Relaxed point defects in HfNCl (R-3m)

Each is one defect in a periodic cell, named by the atoms that it adds and removes. Nearby atoms may have rearranged, and its site needn't be the most stable one. Unless it was free, the lattice is the bulk crystal's, which may come from another functional.

S in place of one Cl atom (Cl17Hf18N18S, charge +1), loosely relaxed in r2SCAN+rVV10:
54
Lattice="-5.3476 -9.2622 0 5.3476 -9.2622 0 -1.7825 -5.1457 9.2236" pbc="T T T"
Cl -2.363 -6.255 1.087
S 2.107 -13.639 1.31
Cl -1.742 -13.395 1.546
Cl -3.523 -10.273 1.527
Cl -0.022 -10.338 1.518
Cl 3.575 -10.312 1.509
Cl 1.747 -7.202 1.526
Cl -0.067 -16.47 1.552
Cl 0.104 -4.124 1.554
Hf 0.002 -18.526 3.3
Hf -1.785 -15.459 3.34
Hf -3.559 -12.363 3.345
Hf 3.599 -12.391 3.307
Hf 1.769 -9.294 3.278
Hf 1.739 -15.415 3.396
Hf -0.044 -12.379 3.382
Hf -1.789 -9.332 3.384
Hf 0.058 -6.152 3.396
N 1.782 -11.407 3.691
N -3.513 -8.214 3.715
N -0.054 -8.219 3.689
N -1.807 -17.53 3.756
N -3.523 -14.408 3.812
N -0.017 -14.412 3.807
N -1.792 -11.358 3.812
N -5.331 -11.317 3.762
N -1.748 -5.199 3.79
N 0.021 -18.503 5.439
N 1.745 -9.307 5.413
N -1.77 -15.472 5.499
N 1.779 -15.43 5.513
N -3.572 -12.363 5.504
N -0.003 -12.363 5.502
N 3.577 -12.373 5.461
N -1.773 -9.283 5.475
N 0.035 -6.194 5.5
Hf -1.791 -17.527 5.898
Hf 1.791 -11.356 5.9
Hf -5.344 -11.321 5.899
Hf 0.003 -8.256 5.916
Hf -3.554 -8.226 5.911
Hf -1.765 -5.159 5.941
Hf -3.543 -14.424 5.959
Hf -0.003 -14.429 5.971
Hf -1.783 -11.34 5.956
Cl -3.532 -10.226 7.625
Cl -1.783 -19.561 7.679
Cl -3.558 -16.524 7.714
Cl 0.007 -16.489 7.728
Cl -5.352 -13.389 7.732
Cl 1.79 -13.37 7.73
Cl 0.013 -10.295 7.718
Cl -1.765 -7.223 7.715
Cl -1.796 -13.382 7.765

S in place of one Cl atom (Cl17Hf18N18S, atomic moments summing to 0.7 μB), loosely relaxed in r2SCAN+rVV10:
54
Lattice="-5.3476 -9.2622 0 5.3476 -9.2622 0 -1.7825 -5.1457 9.2236" pbc="T T T"
Cl -0.011 -16.488 1.521
Cl -1.765 -13.399 1.515
Cl -3.555 -10.299 1.512
Cl 0.025 -10.3 1.515
Cl 3.577 -10.275 1.52
Cl -1.765 -7.234 1.51
Cl 1.79 -7.211 1.508
Cl 0.033 -4.119 1.511
S 1.879 -13.441 1.594
Hf 0 -18.525 3.319
Hf -1.795 -15.442 3.324
Hf 1.743 -15.442 3.304
Hf 0.043 -12.376 3.298
Hf -3.556 -12.349 3.311
Hf 3.548 -12.314 3.303
Hf -1.779 -9.271 3.311
Hf 1.782 -9.251 3.323
Hf -0.004 -6.174 3.274
N -1.794 -5.139 3.725
N -1.782 -17.496 3.772
N -3.579 -14.417 3.756
N -0.03 -14.435 3.791
N -5.332 -11.317 3.761
N -1.765 -11.332 3.751
N 1.789 -11.284 3.791
N -3.561 -8.25 3.761
N 0.001 -8.22 3.756
N -0.046 -6.15 5.446
N -0.003 -18.524 5.472
N -1.809 -15.438 5.482
N 1.781 -15.433 5.469
N -3.559 -12.354 5.461
N 0.018 -12.362 5.472
N 3.56 -12.35 5.469
N -1.778 -9.267 5.46
N 1.77 -9.242 5.482
Hf -1.786 -17.494 5.916
Hf -3.58 -14.406 5.905
Hf -0.011 -14.414 5.92
Hf -5.339 -11.321 5.904
Hf -1.769 -11.33 5.894
Hf 1.78 -11.311 5.92
Hf -3.563 -8.243 5.903
Hf -0.011 -8.224 5.905
Hf -1.808 -5.132 5.929
Cl -1.78 -19.549 7.716
Cl -0.005 -16.469 7.715
Cl -3.606 -16.444 7.71
Cl -5.358 -13.376 7.711
Cl -1.79 -13.377 7.708
Cl 1.786 -13.38 7.726
Cl -3.557 -10.296 7.699
Cl -0.006 -10.286 7.709
Cl -1.792 -7.197 7.709
